Relaxed structures: amorphous Sn71In29 oxide

A learned potential made each cell by melting and quenching, and DFT then relaxed it at 0 K.

A cell of the glass, with its volume free (In10O65Sn25), relaxed in r2SCAN+rVV10:
100
Lattice="10.8456 0 0 0 10.8456 0 0 0 10.8456" pbc="T T T"
Sn 8.96 2.167 0.236
O 1.082 6.993 0.169
In 9.957 6.772 0.263
O 4.236 9.627 0.64
Sn 6.207 10.667 0.632
In 6.617 4.956 0.8
O 3.349 6.962 0.805
Sn 4.05 2.796 0.903
O 2.464 4.086 0.906
O 8.04 6.476 0.923
O 1.493 9.595 1.307
O 7.819 0.967 1.363
O 10.662 1.998 1.423
O 6.73 8.873 1.482
O 8.088 3.62 1.609
O 0.003 5.196 1.669
Sn 1.9 5.859 1.761
In 4.883 7.846 1.82
O 9.729 8.111 1.987
In 3.096 10.69 2.079
O 5.43 3.629 2.239
O 3.256 1.85 2.48
O 5.715 0.632 2.561
O 6.08 6.347 2.701
Sn 7.908 7.647 2.702
Sn 7.139 2.256 2.876
Sn 0.347 9.049 2.971
O 1.57 7.422 3.096
O 9.861 10.579 3.223
In 9.787 4.587 3.268
Sn 10.672 1.502 3.416
O 3.3 5.492 3.351
O 4.304 9.267 3.448
O 1.111 2.959 3.762
O 1.758 10.492 3.811
O 9.072 2.714 3.879
O 8.561 6.191 3.943
Sn 5.233 4.947 3.993
O 7.516 9.055 4.16
Sn 5.962 10.336 4.229
Sn 2.878 2.336 4.407
O 6.679 3.485 4.439
O 7.405 0.907 4.726
O 4.123 0.818 4.841
O 0.138 5.5 4.818
O 10.36 8.55 4.83
In 2.09 6.403 4.878
O 4.107 3.688 5.193
Sn 3.185 9.938 5.236
O 10.56 1.016 5.441
In 9.13 10.187 5.404
O 5.481 6.183 5.5
Sn 9.708 6.809 5.591
O 2.394 8.252 5.863
O 5.155 9.603 5.942
Sn 7.622 2.563 6.029
O 2.092 2.53 6.296
O 7.944 4.471 6.715
O 2.458 5.52 6.681
O 8.203 7.314 6.68
O 2.273 10.637 6.926
Sn 0.208 2.183 6.995
Sn 6.651 6.097 7.09
O 0.291 7.204 7.106
Sn 3.41 3.854 7.159
O 7.77 10.18 7.179
O 6.28 1.881 7.312
O 9.075 2.208 7.397
O 10.797 4.18 7.401
O 10.369 9.924 7.362
Sn 1.275 8.925 7.481
Sn 5.896 9.73 7.797
O 5.14 4.706 7.933
Sn 1.082 5.738 8.243
O 5.875 7.735 8.168
O 3.919 2.313 8.362
Sn 9.019 4.3 8.55
O 1.1 1.762 8.727
Sn 2.787 0.666 8.805
O 2.546 7.374 8.842
Sn 8.999 10.077 8.822
O 4.374 10.347 8.82
Sn 5.792 2.785 9.006
O 7.502 5.686 8.966
O 2.483 4.531 9.053
O 10.2 5.855 9.24
O 1.609 9.814 9.33
In 4.101 5.923 9.556
O 7.623 3.154 9.729
O 6.923 9.926 9.692
O 9.145 8.368 9.802
O 9.533 0.678 9.93
In 7.226 7.607 9.913
O 10.105 3.47 10.101
O 5.007 4.08 10.466
In 1.109 2.811 10.692
Sn 2.326 8.498 10.651
O 2.759 1.433 10.791
O 5.481 1.576 10.752
O 5.6 6.69 10.776
